Relaxed surfaces of BaPt2Pb2 (P21/m)

Miller indices refer to the conventional cell with roughly a = 5.1 Å, b = 4.9 Å, c = 10.8 Å, beta = 93.0°. A slab's termination, or an adsorbate's site, needn't be the most stable one. Unless it was free, the lattice is the bulk crystal's, which may come from another functional.

A (001) slab with Pb2 beyond the crystal's formula (6 Ba, 14 Pb and 12 Pt atoms), relaxed in r2SCAN:
32
Lattice="6.9819 0 0 0.3047 6.9752 0 0 0 31.7648" pbc="T T F"
Ba 5.27 0.04 8.121
Pb 1.882 3.476 8.555
Pb 1.928 0.208 9.175
Pb 5.599 3.667 9.168
Pt 6.733 1.441 10.376
Pt 3.754 1.989 10.42
Pt 0.473 5.411 10.419
Pt 3.438 4.968 10.469
Pb 5.258 6.712 11.711
Pb 1.592 3.198 11.794
Ba 5.165 3.302 13.092
Ba 1.852 6.762 13.1
Pt 5.29 6.744 14.494
Pt 1.664 3.254 14.556
Pb 6.804 1.516 15.841
Pb 3.357 1.528 15.923
Pb 3.492 4.999 15.859
Pb 6.974 5.019 15.906
Pt 1.82 6.765 17.209
Pt 5.176 3.275 17.271
Ba 1.633 3.256 18.665
Ba 5.301 6.717 18.673
Pb 1.892 6.821 19.971
Pb 5.208 3.306 20.054
Pt 6.407 1.055 21.345
Pt 3.011 4.608 21.345
Pt 7.028 5.05 21.296
Pt 3.428 1.603 21.389
Pb 1.252 2.836 22.59
Pb 4.867 6.352 22.597
Pb 1.602 6.543 23.21
Ba 4.892 3.004 23.643

A (001) slab with Pb4Pt2 beyond the crystal's formula (2 Ba, 8 Pb and 6 Pt atoms), relaxed in r2SCAN:
16
Lattice="4.828 0 0 0 5.0435 0 0 0 31.7648" pbc="T T F"
Pb 3.621 3.747 8.557
Pb 1.207 1.503 9.081
Pt 3.621 0.895 10.42
Pt 1.207 4.059 10.356
Pb 3.621 3.402 11.768
Ba 1.207 0.96 13.078
Pt 3.621 3.445 14.534
Pb 3.621 0.93 15.843
Pb 1.207 3.472 15.922
Pt 1.207 0.956 17.231
Ba 3.621 3.442 18.687
Pb 1.207 0.999 19.997
Pt 1.207 3.506 21.345
Pt 3.621 0.343 21.409
Pb 3.621 2.898 22.684
Pb 1.207 0.655 23.208

A (001) slab with Ba beyond the crystal's formula (4 Ba, 6 Pb and 6 Pt atoms), relaxed in r2SCAN:
16
Lattice="4.828 0 0 0 5.0435 0 0 0 31.7648" pbc="T T F"
Ba 3.621 3.928 8.179
Pb 1.207 1.634 9.272
Pt 3.621 0.844 10.425
Pt 1.207 4.192 10.514
Pb 3.621 3.396 11.748
Ba 1.207 1.023 13.137
Pt 3.621 3.429 14.518
Pb 3.621 0.909 15.853
Pb 1.207 3.492 15.912
Pt 1.207 0.972 17.247
Ba 3.621 3.378 18.627
Pb 1.207 1.006 20.017
Pt 3.621 0.209 21.251
Pt 1.207 3.557 21.34
Pb 3.621 2.767 22.493
Ba 1.207 0.474 23.585

A (001) slab (6 Ba, 12 Pb and 12 Pt atoms), relaxed in r2SCAN:
30
Lattice="6.9819 0 0 0.3047 6.9752 0 0 0 31.7648" pbc="T T F"
Ba 5.29 0.049 8.252
Pb 1.989 0.336 9.335
Pb 5.73 3.715 9.338
Pt 3.425 4.953 10.386
Pt 6.711 1.41 10.495
Pt 3.896 2.021 10.578
Pt 0.52 5.547 10.573
Pb 1.622 3.224 11.618
Pb 5.198 6.644 11.771
Ba 5.194 3.288 13.165
Ba 1.846 6.793 13.152
Pt 1.646 3.244 14.45
Pt 5.286 6.731 14.524
Pb 3.339 1.541 15.905
Pb 6.823 1.502 15.859
Pb 3.457 4.998 15.86
Pb 7.009 5.021 15.905
Pt 5.18 3.287 17.241
Pt 1.839 6.774 17.315
Ba 1.638 3.226 18.612
Ba 5.272 6.731 18.6
Pb 5.268 3.375 19.994
Pb 1.862 6.795 20.147
Pt 6.265 1.023 21.187
Pt 2.964 4.472 21.192
Pt 3.45 1.633 21.269
Pt 7.041 5.066 21.378
Pb 1.19 2.708 22.43
Pb 4.736 6.304 22.427
Ba 4.872 2.994 23.513

A (001) slab with Ba3Pb2 beyond the crystal's formula (8 Ba, 12 Pb and 10 Pt atoms), relaxed in r2SCAN:
30
Lattice="6.9819 0 0 0.3047 6.9752 0 0 0 31.7648" pbc="T T F"
Ba 2.049 3.64 8.186
Ba 5.519 0.271 8.407
Pb 2.023 0.255 9.386
Pb 5.65 3.763 9.381
Pt 3.831 2.054 10.526
Pt 3.413 4.944 10.451
Pt 0.549 5.479 10.533
Pb 5.336 6.776 11.708
Pb 1.602 3.203 11.781
Ba 5.183 3.346 13.149
Ba 1.911 6.783 13.16
Pt 5.268 6.726 14.446
Pt 1.658 3.24 14.529
Pb 6.784 1.505 15.84
Pb 3.377 1.539 15.925
Pb 3.476 4.979 15.873
Pb 6.99 5.04 15.892
Pt 1.826 6.779 17.236
Pt 5.198 3.293 17.319
Ba 1.574 3.236 18.605
Ba 5.283 6.673 18.616
Pb 1.882 6.816 19.984
Pb 5.13 3.243 20.056
Pt 6.33 0.99 21.239
Pt 2.935 4.54 21.232
Pt 7.053 5.075 21.314
Pb 1.156 2.789 22.379
Pb 4.816 6.255 22.384
Ba 4.642 2.772 23.358
Ba 1.435 6.379 23.579
